Relaxed structures from a DFT study of CH3CH2CH adsorbed on Co(0001)

They can include metastable forms and reference structures, such as a clean host or a free molecule. Learned potentials proposed many of the starting structures, and made any amorphous part.

A slab (C3Co64H6, net moment 103 μB), relaxed in rev-vdW-DF2 with the first 32 atoms held:
73
Lattice="9.913 0 0 -4.9565 8.5849 0 0 0 25" pbc="T T F"
Co 0 1.431 6
Co 2.478 1.431 6
Co 4.957 1.431 6
Co 7.435 1.431 6
Co -1.239 3.577 6
Co 1.239 3.577 6
Co 3.717 3.577 6
Co 6.196 3.577 6
Co -2.478 5.723 6
Co 0 5.723 6
Co 2.478 5.723 6
Co 4.957 5.723 6
Co -3.717 7.87 6
Co -1.239 7.87 6
Co 1.239 7.87 6
Co 3.717 7.87 6
Co 1.239 0.715 8.001
Co 3.717 0.715 8.001
Co 6.196 0.715 8.001
Co 8.674 0.715 8.001
Co 0 2.862 8.001
Co 2.478 2.862 8.001
Co 4.957 2.862 8.001
Co 7.435 2.862 8.001
Co -1.239 5.008 8.001
Co 1.239 5.008 8.001
Co 3.717 5.008 8.001
Co 6.196 5.008 8.001
Co -2.478 7.154 8.001
Co 0 7.154 8.001
Co 2.478 7.154 8.001
Co 4.957 7.154 8.001
Co 0.001 1.429 10.035
Co 2.484 1.43 10.035
Co 4.965 1.431 10.036
Co 7.448 1.431 10.036
Co -1.233 3.572 10.04
Co 1.243 3.578 10.038
Co 3.725 3.575 10.039
Co 6.208 3.577 10.041
Co -2.469 5.72 10.042
Co 0.003 5.718 10.042
Co 2.486 5.723 10.041
Co 4.962 5.723 10.042
Co -3.709 7.868 10.041
Co -1.232 7.87 10.04
Co 1.245 7.868 10.039
Co 3.724 7.864 10.041
Co 1.24 0.724 11.975
Co 3.723 0.721 11.977
Co 6.206 0.725 11.973
Co 8.679 0.695 11.97
Co 0.02 2.856 12.033
Co 2.475 2.86 11.978
Co 4.971 2.861 11.979
Co 7.428 2.852 12.047
Co -1.234 5.025 12.014
Co 1.269 5.013 11.976
Co 3.722 5.002 11.985
Co 6.174 5.015 11.975
Co -2.475 7.161 11.977
Co 0.006 7.16 11.975
Co 2.48 7.159 11.983
Co 4.964 7.159 11.984
C -1.23 3.565 13.353
H -1.26 4.74 13.641
H 8.728 1.878 14.698
C -1.182 2.978 14.757
H 0.968 3.131 15.076
H 7.803 3.27 15.284
C 0.035 3.461 15.556
H 0.057 4.56 15.617
H 0.006 3.061 16.579

A slab (C3Co64H6, net moment 103.2 μB), relaxed in rev-vdW-DF2 with the first 32 atoms held:
73
Lattice="9.913 0 0 -4.9565 8.5849 0 0 0 25" pbc="T T F"
Co 0 1.431 6
Co 2.478 1.431 6
Co 4.957 1.431 6
Co 7.435 1.431 6
Co -1.239 3.577 6
Co 1.239 3.577 6
Co 3.717 3.577 6
Co 6.196 3.577 6
Co -2.478 5.723 6
Co 0 5.723 6
Co 2.478 5.723 6
Co 4.957 5.723 6
Co -3.717 7.87 6
Co -1.239 7.87 6
Co 1.239 7.87 6
Co 3.717 7.87 6
Co 1.239 0.715 8.001
Co 3.717 0.715 8.001
Co 6.196 0.715 8.001
Co 8.674 0.715 8.001
Co 0 2.862 8.001
Co 2.478 2.862 8.001
Co 4.957 2.862 8.001
Co 7.435 2.862 8.001
Co -1.239 5.008 8.001
Co 1.239 5.008 8.001
Co 3.717 5.008 8.001
Co 6.196 5.008 8.001
Co -2.478 7.154 8.001
Co 0 7.154 8.001
Co 2.478 7.154 8.001
Co 4.957 7.154 8.001
Co 0.004 1.428 10.028
Co 2.488 1.428 10.028
Co 4.966 1.428 10.041
Co 7.44 1.427 10.042
Co -1.23 3.57 10.036
Co 1.247 3.573 10.039
Co 3.724 3.571 10.035
Co 6.204 3.58 10.04
Co 0.009 5.721 10.036
Co 2.486 5.721 10.036
Co -1.23 7.866 10.025
Co 1.246 7.865 10.046
Co 3.723 7.867 10.028
Co -2.471 5.722 10.053
Co 4.964 5.724 10.054
Co -3.712 7.861 10.051
Co 1.244 0.73 11.962
Co 3.714 0.699 11.971
Co 6.201 0.708 11.986
Co 8.688 0.701 11.975
Co 0.007 2.854 11.976
Co 2.484 2.854 11.976
Co 4.956 2.851 11.974
Co 7.447 2.85 11.976
Co -1.206 4.996 11.977
Co 1.244 5.004 11.977
Co 3.696 4.997 11.976
Co 6.2 4.993 12.027
Co -2.486 7.142 12.045
Co -0.007 7.15 11.98
Co 2.495 7.15 11.98
Co 4.974 7.142 12.055
C -3.707 6.437 13.398
H 6.204 5.27 13.676
H -3.671 8.133 14.731
C -3.658 7.034 14.796
H -1.505 6.893 15.104
H 5.331 6.738 15.328
C -2.435 6.564 15.593
H -2.408 5.465 15.664
H -2.459 6.973 16.613

A slab (C3Co64H6, net moment 103 μB), relaxed in rev-vdW-DF2 with the first 32 atoms held:
73
Lattice="9.913 0 0 -4.9565 8.5849 0 0 0 25" pbc="T T F"
Co 0 1.431 6
Co 2.478 1.431 6
Co 4.957 1.431 6
Co 7.435 1.431 6
Co -1.239 3.577 6
Co 1.239 3.577 6
Co 3.717 3.577 6
Co 6.196 3.577 6
Co -2.478 5.723 6
Co 0 5.723 6
Co 2.478 5.723 6
Co 4.957 5.723 6
Co -3.717 7.87 6
Co -1.239 7.87 6
Co 1.239 7.87 6
Co 3.717 7.87 6
Co 1.239 0.715 8.001
Co 3.717 0.715 8.001
Co 6.196 0.715 8.001
Co 8.674 0.715 8.001
Co 0 2.862 8.001
Co 2.478 2.862 8.001
Co 4.957 2.862 8.001
Co 7.435 2.862 8.001
Co -1.239 5.008 8.001
Co 1.239 5.008 8.001
Co 3.717 5.008 8.001
Co 6.196 5.008 8.001
Co -2.478 7.154 8.001
Co 0 7.154 8.001
Co 2.478 7.154 8.001
Co 4.957 7.154 8.001
Co 0.007 1.425 10.041
Co 2.486 1.429 10.041
Co 4.964 1.431 10.039
Co 7.44 1.429 10.039
Co -1.226 3.578 10.036
Co 1.24 3.575 10.035
Co 3.724 3.577 10.035
Co 6.204 3.577 10.036
Co -2.466 5.723 10.042
Co 0.006 5.718 10.04
Co 2.482 5.724 10.038
Co 4.965 5.721 10.039
Co -3.711 7.869 10.042
Co -1.229 7.866 10.041
Co 1.242 7.865 10.042
Co 3.725 7.869 10.041
Co 1.247 0.721 11.984
Co 3.721 0.722 11.977
Co 6.202 0.722 11.975
Co 8.676 0.72 11.983
Co 0.005 2.841 11.97
Co 2.479 2.871 11.974
Co 4.962 2.867 11.977
Co 7.445 2.871 11.973
Co -1.246 4.998 12.048
Co 1.259 5.003 12.033
Co 3.714 5.006 11.978
Co 6.21 5.007 11.979
Co 4.961 7.148 11.985
Co -2.499 7.161 11.974
Co 0.005 7.171 12.014
Co 2.508 7.159 11.976
C 0.01 5.713 13.353
H -0.029 6.888 13.64
H 0.082 4.029 14.7
C 0.067 5.128 14.758
H 2.215 5.318 15.074
H -0.866 5.406 15.284
C 1.277 5.633 15.555
H 1.28 6.732 15.616
H 1.256 5.232 16.579

A slab (C3Co64H6, net moment 103 μB), relaxed in rev-vdW-DF2 with the first 32 atoms held:
73
Lattice="9.913 0 0 -4.9565 8.5849 0 0 0 25" pbc="T T F"
Co 0 1.431 6
Co 2.478 1.431 6
Co 4.957 1.431 6
Co 7.435 1.431 6
Co -1.239 3.577 6
Co 1.239 3.577 6
Co 3.717 3.577 6
Co 6.196 3.577 6
Co -2.478 5.723 6
Co 0 5.723 6
Co 2.478 5.723 6
Co 4.957 5.723 6
Co -3.717 7.87 6
Co -1.239 7.87 6
Co 1.239 7.87 6
Co 3.717 7.87 6
Co 1.239 0.715 8.001
Co 3.717 0.715 8.001
Co 6.196 0.715 8.001
Co 8.674 0.715 8.001
Co 0 2.862 8.001
Co 2.478 2.862 8.001
Co 4.957 2.862 8.001
Co 7.435 2.862 8.001
Co -1.239 5.008 8.001
Co 1.239 5.008 8.001
Co 3.717 5.008 8.001
Co 6.196 5.008 8.001
Co -2.478 7.154 8.001
Co 0 7.154 8.001
Co 2.478 7.154 8.001
Co 4.957 7.154 8.001
Co 0.006 1.426 10.039
Co 2.483 1.423 10.035
Co 4.961 1.427 10.039
Co 7.439 1.424 10.041
Co -1.237 3.575 10.04
Co 1.243 3.572 10.036
Co 3.721 3.57 10.04
Co 6.201 3.577 10.042
Co -2.47 5.718 10.041
Co 0.001 5.723 10.037
Co 2.484 5.717 10.041
Co 4.965 5.717 10.042
Co -3.712 7.859 10.04
Co -1.232 7.858 10.034
Co 1.248 7.867 10.041
Co 3.721 7.864 10.043
Co 1.247 0.703 11.978
Co 3.715 0.702 11.972
Co 6.192 0.712 11.983
Co 8.681 0.715 11.985
Co 7.445 2.833 11.975
Co 0 2.865 11.979
Co 2.477 2.854 11.977
Co 4.955 2.853 11.975
Co -1.223 4.995 12.044
Co 1.232 5.003 11.976
Co 3.713 5.002 11.977
Co 6.183 4.997 12.015
Co 2.477 7.145 11.984
Co -2.475 7.165 12.037
Co 0.02 7.16 11.969
Co 4.941 7.169 11.976
C -2.465 5.726 13.354
H 6.432 5.136 13.641
H -1.009 6.58 14.699
C -1.975 6.054 14.757
H -3.146 7.866 15.071
H -1.785 5.101 15.286
H 5.954 6.38 15.616
C -2.985 6.89 15.554
H -2.621 7.061 16.577

A slab (C3Co64H6, net moment 103 μB), relaxed in rev-vdW-DF2 with the first 32 atoms held:
73
Lattice="9.913 0 0 -4.9565 8.5849 0 0 0 25" pbc="T T F"
Co 0 1.431 6
Co 2.478 1.431 6
Co 4.957 1.431 6
Co 7.435 1.431 6
Co -1.239 3.577 6
Co 1.239 3.577 6
Co 3.717 3.577 6
Co 6.196 3.577 6
Co -2.478 5.723 6
Co 0 5.723 6
Co 2.478 5.723 6
Co 4.957 5.723 6
Co -3.717 7.87 6
Co -1.239 7.87 6
Co 1.239 7.87 6
Co 3.717 7.87 6
Co 1.239 0.715 8.001
Co 3.717 0.715 8.001
Co 6.196 0.715 8.001
Co 8.674 0.715 8.001
Co 0 2.862 8.001
Co 2.478 2.862 8.001
Co 4.957 2.862 8.001
Co 7.435 2.862 8.001
Co -1.239 5.008 8.001
Co 1.239 5.008 8.001
Co 3.717 5.008 8.001
Co 6.196 5.008 8.001
Co -2.478 7.154 8.001
Co 0 7.154 8.001
Co 2.478 7.154 8.001
Co 4.957 7.154 8.001
Co 0.005 1.424 10.041
Co 2.485 1.425 10.039
Co 4.961 1.423 10.036
Co 7.439 1.427 10.039
Co -1.233 3.577 10.043
Co 1.241 3.574 10.038
Co 3.721 3.572 10.035
Co 6.199 3.57 10.04
Co -2.47 5.717 10.042
Co 0.007 5.72 10.04
Co 2.481 5.724 10.035
Co 4.963 5.717 10.041
Co -3.713 7.865 10.042
Co -1.233 7.859 10.042
Co 1.246 7.857 10.036
Co 3.726 7.867 10.041
Co 1.247 0.715 11.985
Co 3.726 0.703 11.979
Co 6.193 0.702 11.973
Co 8.671 0.712 11.983
Co 0.011 2.833 11.975
Co 2.478 2.865 11.977
Co 4.955 2.854 11.977
Co 7.433 2.853 11.975
Co -1.25 4.995 12.015
Co 1.255 4.994 12.032
Co 3.711 5.003 11.974
Co 6.192 5.002 11.977
Co 4.956 7.145 11.984
Co -2.494 7.169 11.975
Co 0.006 7.165 12.047
Co 2.499 7.16 11.969
C 0.018 5.721 13.354
H -1.013 5.16 13.643
H 1.501 6.535 14.694
C 0.556 5.972 14.755
H 1.525 4.043 15.057
H -0.164 6.618 15.291
C 0.767 4.673 15.545
H -0.166 4.092 15.607
H 1.101 4.896 16.568
